Relaxed structures: Fm-3m HfB12(110) on F-43m GaP(110)

1 cell of HfB12(110) on 2 of GaP(110), with [1-10] along [001]; the film is strained by +4.4% and +4.4% in the plane and −1.1% along its normal. The learned potential PET-MAD placed the film on the substrate, for up to three pairs of terminations. DFT then relaxed up to 6 Å on each side of the interface, with the rest of the substrate held and the rest of the film rigid, and the same atoms of each slab alone.

The interface (48 B, 20 Ga, 4 Hf and 20 P atoms), relaxed in r2SCAN+rVV10:
92
Lattice="0 5.4344 0 -7.6854 0 0 0 0 43.2" pbc="T T F"
P -3.849 1.202 7.316
P -0.006 1.202 7.316
Ga -5.77 2.338 7.917
Ga -1.927 2.338 7.917
Ga -3.843 0.001 9.366
Ga -0.001 0.001 9.366
P -5.766 4.078 9.452
P -1.924 4.078 9.452
P -3.843 1.336 11.343
P -0.001 1.336 11.343
Ga -5.763 2.704 11.38
Ga -1.92 2.704 11.38
Ga -3.843 0 13.279
Ga 0 0 13.279
P -5.764 4.076 13.279
P -1.921 4.076 13.279
P -3.843 1.359 15.201
P 0 1.359 15.201
Ga -5.764 2.717 15.201
Ga -1.921 2.717 15.201
Ga -3.843 0 17.122
Ga 0 0 17.122
P -5.764 4.076 17.122
P -1.921 4.076 17.122
P -3.843 1.359 19.043
P 0 1.359 19.043
Ga -5.764 2.717 19.043
Ga -1.921 2.717 19.043
P -5.753 4.106 20.922
Ga -0.035 5.394 20.91
Ga -3.82 0.023 21.005
P -1.947 4.045 21.036
P -0.021 1.371 22.747
Ga -5.73 2.681 22.763
P -3.844 1.322 22.995
Ga -1.929 2.699 23.014
P -5.789 4.046 24.618
Ga -7.577 0.114 24.672
Ga -4.213 0.336 25.155
P -1.536 3.719 25.271
B -7.185 1.399 26.223
B -6.188 2.976 26.178
B -2.756 4.797 26.218
B -5.399 1.475 26.535
B -0.268 2.906 26.525
B -6.574 0.358 27.45
Hf -2.82 2.251 27.524
B -6.752 4.012 27.475
B -5.306 2.925 27.836
B -0.328 1.451 27.888
B -2.815 4.921 27.888
B -5.308 1.23 28.249
B -0.383 3.169 28.227
B -4.085 3.938 28.737
B -1.582 0.481 28.757
B -6.656 2.303 28.902
B -1.609 4.063 28.918
B -4.078 0.349 28.959
B -2.801 1.355 29.811
B -2.869 3.116 29.793
Hf -6.881 4.941 29.899
B -1.507 0.434 30.591
B -6.658 2.268 30.576
B -4.205 4.081 30.563
B -4.092 0.471 30.728
B -1.563 4.037 30.659
B -0.284 1.337 31.38
B -0.307 3.16 31.419
B -5.33 1.353 31.525
B -5.366 3.156 31.493
B -2.841 4.947 31.494
Hf -2.584 2.274 32.215
B -6.702 4.089 32.243
B -6.67 0.428 32.276
B -0.321 1.357 33.118
B -2.919 4.869 33.147
B -0.296 3.217 33.187
B -5.557 3.199 33.338
B -5.454 1.302 33.381
B -1.589 0.522 33.895
B -1.516 4.165 33.934
B -4.343 4.12 34.087
B -4.093 0.434 34.191
B -6.827 2.192 34.231
Hf -6.93 5.015 34.469
B -2.719 1.635 34.816
B -2.851 3.312 34.765
B -0.05 1.608 35.477
B -3.807 4.516 35.634
B -2.003 4.546 35.626
B -1.404 0.724 35.718
B -3.114 0.453 35.936

The strained slab of Fm-3m HfB12(110) alone (48 B and 4 Hf atoms), relaxed in r2SCAN+rVV10:
52
Lattice="0 5.4344 0 -7.6854 0 0 0 0 23.04" pbc="T T F"
B -7.278 1.627 6.615
B -6.266 3.052 6.672
B -5.582 1.63 6.896
B -0.478 3.007 6.932
B -1.8 3.969 7.275
B -6.752 0.454 7.625
B -6.866 4.217 7.601
Hf -3.149 2.068 7.918
B -0.421 1.503 8.309
B -2.849 4.761 8.262
B -5.516 2.987 8.42
B -5.392 1.203 8.561
B -0.224 3.212 8.675
B -1.678 0.499 9.116
B -4.23 3.865 9.208
B -4.127 0.293 9.267
B -6.703 2.06 9.41
B -1.541 4.078 9.352
B -2.88 1.263 10.201
B -2.928 3.019 10.169
Hf -6.484 4.844 10.225
B -1.533 0.271 10.934
B -6.697 2.09 11.031
B -4.235 3.93 11.031
B -4.168 0.312 11.087
B -1.61 3.889 11.072
B -0.332 1.191 11.788
B -0.355 3.013 11.827
B -5.378 1.207 11.933
B -5.414 3.009 11.901
B -2.889 4.801 11.901
Hf -2.632 2.127 12.623
B -6.718 0.282 12.683
B -6.75 3.943 12.651
B -0.369 1.211 13.525
B -0.344 3.071 13.595
B -2.966 4.723 13.554
B -5.604 3.053 13.745
B -5.502 1.155 13.789
B -1.637 0.376 14.303
B -1.563 4.019 14.342
B -4.391 3.974 14.495
B -4.14 0.288 14.599
B -6.875 2.046 14.639
Hf -6.978 4.869 14.877
B -2.767 1.489 15.223
B -2.899 3.166 15.173
B -0.098 1.462 15.884
B -3.855 4.37 16.042
B -2.051 4.4 16.034
B -1.452 0.577 16.125
B -3.162 0.307 16.344

The interface (48 B, 20 Ga, 4 Hf and 20 P atoms), relaxed in r2SCAN+rVV10:
92
Lattice="0 5.4344 0 -7.6854 0 0 0 0 40.96" pbc="T T F"
P -3.849 1.202 6.502
P -0.006 1.202 6.502
Ga -5.77 2.338 7.102
Ga -1.927 2.338 7.102
Ga -3.843 0.001 8.552
Ga -0.001 0.001 8.552
P -5.766 4.078 8.637
P -1.924 4.078 8.637
P -3.843 1.336 10.529
P -0.001 1.336 10.529
Ga -5.763 2.704 10.566
Ga -1.92 2.704 10.566
Ga -3.843 0 12.465
Ga 0 0 12.465
P -5.764 4.076 12.465
P -1.921 4.076 12.465
P -3.843 1.359 14.386
P 0 1.359 14.386
Ga -5.764 2.717 14.386
Ga -1.921 2.717 14.386
Ga -3.843 0 16.308
Ga 0 0 16.308
P -5.764 4.076 16.308
P -1.921 4.076 16.308
P -3.843 1.359 18.229
P 0 1.359 18.229
Ga -5.764 2.717 18.229
Ga -1.921 2.717 18.229
P -1.924 4.104 20.119
Ga -3.873 5.431 20.149
Ga -7.663 0.001 20.152
P -5.77 4.057 20.189
Ga -1.924 2.635 21.932
P -7.671 1.36 22.07
P -3.868 1.365 22.059
Ga -5.768 2.741 22.165
P -1.931 3.948 23.81
Ga -3.668 0.042 23.99
Ga -0.181 0.027 24
P -5.766 4.254 24.163
B -1.914 3.356 25.656
Hf -5.776 1.504 25.836
B -1.916 5.144 25.956
B -3.407 0.657 26.086
B -0.414 0.654 26.085
B -5.763 4.049 26.133
B -3.28 2.396 26.206
B -0.555 2.406 26.231
B -1.896 1.2 26.922
B -4.497 3.241 27.047
B -6.896 5.107 27.025
B -4.611 5.11 27.008
B -7.025 3.245 27.088
B -5.742 0.551 28.081
B -5.737 2.32 28.077
Hf -1.746 4.014 28.135
B -1.878 1.364 28.643
B -4.386 3.21 28.829
B -7.056 5.015 28.829
B -4.399 5.027 28.806
B -7.046 3.202 28.876
B -3.14 0.459 29.566
B -0.63 0.452 29.576
B -3.142 2.306 29.584
B -0.61 2.29 29.607
B -5.714 4.116 29.695
Hf -5.728 1.377 30.48
B -1.883 3.211 30.485
B -1.885 4.97 30.484
B -5.728 4.046 31.344
B -3.184 0.464 31.364
B -0.586 0.464 31.362
B -3.164 2.303 31.399
B -0.605 2.303 31.4
B -7.045 4.997 32.117
B -4.406 4.996 32.12
B -7.081 3.2 32.25
B -4.373 3.2 32.251
B -1.885 1.354 32.35
Hf -1.882 4.089 32.767
B -5.727 2.233 32.953
B -5.727 0.439 33.095
B -7.209 5.082 33.881
B -4.247 5.085 33.887
B -1.889 2.051 34.101
B -6.671 3.178 34.111
B -4.79 3.179 34.112
B -2.757 0.539 34.248
B -1.011 0.542 34.252
B -3.466 2.254 34.431
B -0.311 2.252 34.435
B -5.728 4.657 34.527

The strained slab of Fm-3m HfB12(110) alone (48 B and 4 Hf atoms), relaxed in r2SCAN+rVV10:
52
Lattice="0 5.4344 0 -7.6854 0 0 0 0 22.4" pbc="T T F"
Hf -5.731 1.186 6.8
B -1.786 4.803 6.844
B -1.949 3.119 6.941
B -0.593 0.512 7.115
B -3.396 2.171 7.126
B -0.461 2.184 7.115
B -5.797 4.326 7.128
B -3.236 0.477 7.302
B -6.826 3.146 7.911
B -4.758 3.148 7.943
B -1.955 1.618 8.014
B -7.13 4.982 8.08
B -4.476 4.981 8.119
B -5.817 0.471 9.051
B -5.815 2.249 9.074
Hf -2.134 4.242 9.24
B -1.989 1.479 9.718
B -7.168 3.231 9.786
B -4.506 3.239 9.829
B -7.188 5.034 9.842
B -4.508 5.045 9.902
B -0.737 0.531 10.609
B -3.263 0.551 10.639
B -3.267 2.377 10.64
B -0.71 2.371 10.63
B -5.849 4.116 10.718
Hf -5.827 1.459 11.525
B -1.982 3.292 11.529
B -1.984 5.052 11.529
B -3.282 0.546 12.408
B -0.685 0.546 12.406
B -3.263 2.384 12.443
B -0.704 2.385 12.444
B -5.826 4.128 12.388
B -7.144 5.079 13.162
B -4.505 5.078 13.165
B -7.18 3.282 13.295
B -4.471 3.281 13.296
B -1.984 1.435 13.395
Hf -1.981 4.171 13.812
B -5.826 2.315 13.998
B -5.826 0.521 14.14
B -7.308 5.164 14.925
B -4.346 5.167 14.932
B -1.988 2.133 15.145
B -6.77 3.259 15.155
B -4.889 3.261 15.157
B -2.856 0.621 15.293
B -1.11 0.624 15.296
B -3.564 2.335 15.475
B -0.41 2.334 15.479
B -5.827 4.738 15.572

The interface (48 B, 20 Ga, 4 Hf and 20 P atoms), relaxed in r2SCAN+rVV10:
92
Lattice="0 5.4344 0 -7.6854 0 0 0 0 43.2" pbc="T T F"
P -3.849 1.202 7.462
P -0.006 1.202 7.462
Ga -5.77 2.338 8.062
Ga -1.927 2.338 8.062
Ga -3.843 0.001 9.511
Ga -0.001 0.001 9.511
P -5.766 4.078 9.597
P -1.924 4.078 9.597
P -3.843 1.336 11.488
P -0.001 1.336 11.488
Ga -5.763 2.704 11.526
Ga -1.92 2.704 11.526
Ga -3.843 0 13.424
Ga 0 0 13.424
P -5.764 4.076 13.424
P -1.921 4.076 13.424
P -3.843 1.359 15.346
P 0 1.359 15.346
Ga -5.764 2.717 15.346
Ga -1.921 2.717 15.346
Ga -3.843 0 17.267
Ga 0 0 17.267
P -5.764 4.076 17.267
P -1.921 4.076 17.267
P -3.843 1.359 19.188
P 0 1.359 19.188
Ga -5.764 2.717 19.188
Ga -1.921 2.717 19.188
P -5.763 4.076 21.111
P -1.924 4.076 21.111
Ga -3.844 5.424 21.087
Ga -0.001 5.433 21.122
P -3.844 1.312 23.009
P -0.002 1.418 23.015
Ga -5.73 2.694 23.015
Ga -1.958 2.694 23.015
Ga -0.002 5.432 24.835
P -5.788 4.089 24.911
P -1.903 4.09 24.91
Ga -3.846 0.078 25.009
B -6.132 3.432 26.715
B -1.559 3.432 26.714
B -3.846 1.014 26.845
B -6.82 5.204 27.108
B -0.872 5.204 27.105
B -4.91 2.417 27.448
B -2.78 2.417 27.449
B -0.003 3.731 27.528
B -5.339 0.623 27.727
B -2.353 0.62 27.724
B -3.845 5.137 28.328
B -3.845 3.35 28.479
Hf -0.007 1.523 28.768
B -5.139 2.309 29.289
B -2.555 2.312 29.291
B -0.003 4.017 29.281
B -5.133 0.497 29.445
B -2.555 0.5 29.443
B -3.845 1.453 30.239
B -6.349 3.187 30.174
B -1.343 3.189 30.177
B -6.392 5.024 30.185
B -1.298 5.025 30.184
B -0.002 0.524 31.029
B -0.003 2.312 31.043
Hf -3.835 4.202 31.105
B -3.845 1.456 31.919
B -6.405 3.216 31.976
B -1.287 3.215 31.978
B -6.415 5.055 31.967
B -1.277 5.053 31.966
B -5.199 0.543 32.739
B -2.491 0.543 32.737
B -5.184 2.346 32.808
B -2.505 2.343 32.812
B -0.003 4.102 32.887
Hf -0.01 1.374 33.345
B -3.845 3.329 33.514
B -3.844 5.112 33.513
B -5.184 0.603 34.508
B -2.498 0.605 34.505
B -7.685 3.918 34.62
B -4.914 2.459 34.653
B -2.771 2.459 34.654
B -3.842 1.271 35.382
B -6.35 5.102 35.416
B -1.332 5.101 35.409
B -6.2 3.405 35.474
B -1.485 3.406 35.469
B 0 2.434 35.668
Hf -3.846 4.363 35.732
B 0.001 0.723 35.772

The strained slab of Fm-3m HfB12(110) alone (48 B and 4 Hf atoms), relaxed in r2SCAN+rVV10:
52
Lattice="0 5.4344 0 -7.6854 0 0 0 0 22.4" pbc="T T F"
B -3.837 0.934 6.898
B -6.098 3.341 6.914
B -1.563 3.316 6.936
B -6.805 5.009 7.091
B -0.877 4.993 7.086
B -4.755 2.437 7.243
B -7.674 3.437 7.233
B -2.917 2.433 7.268
B -2.352 0.424 7.469
B -5.338 0.454 7.499
B -3.852 5.082 8.332
B -3.855 3.304 8.468
Hf -0.039 1.404 8.572
B -0.011 4.172 8.961
B -5.221 2.316 9.102
B -2.5 2.344 9.129
B -2.51 0.557 9.233
B -5.193 0.545 9.252
B -6.434 3.203 9.936
B -3.848 1.479 10.009
B -1.285 3.216 9.957
B -6.42 5.05 9.976
B -1.284 5.062 9.972
B -0.006 0.534 10.842
B -0.007 2.308 10.85
Hf -3.676 4.211 10.952
B -3.847 1.46 11.705
B -6.407 3.221 11.763
B -1.289 3.219 11.765
B -6.416 5.06 11.753
B -1.279 5.058 11.752
B -5.201 0.548 12.525
B -2.493 0.548 12.524
B -2.507 2.348 12.598
B -5.186 2.351 12.595
B -0.005 4.107 12.674
Hf -0.012 1.379 13.131
B -3.847 3.334 13.3
B -3.846 5.117 13.299
B -5.186 0.608 14.294
B -2.5 0.61 14.291
B -4.916 2.464 14.439
B -2.773 2.464 14.44
B -0.001 3.923 14.406
B -3.844 1.276 15.169
B -6.352 5.107 15.202
B -1.334 5.106 15.195
B -6.202 3.41 15.26
B -1.487 3.411 15.256
B -0.002 2.439 15.454
Hf -3.848 4.368 15.518
B -0.001 0.728 15.558
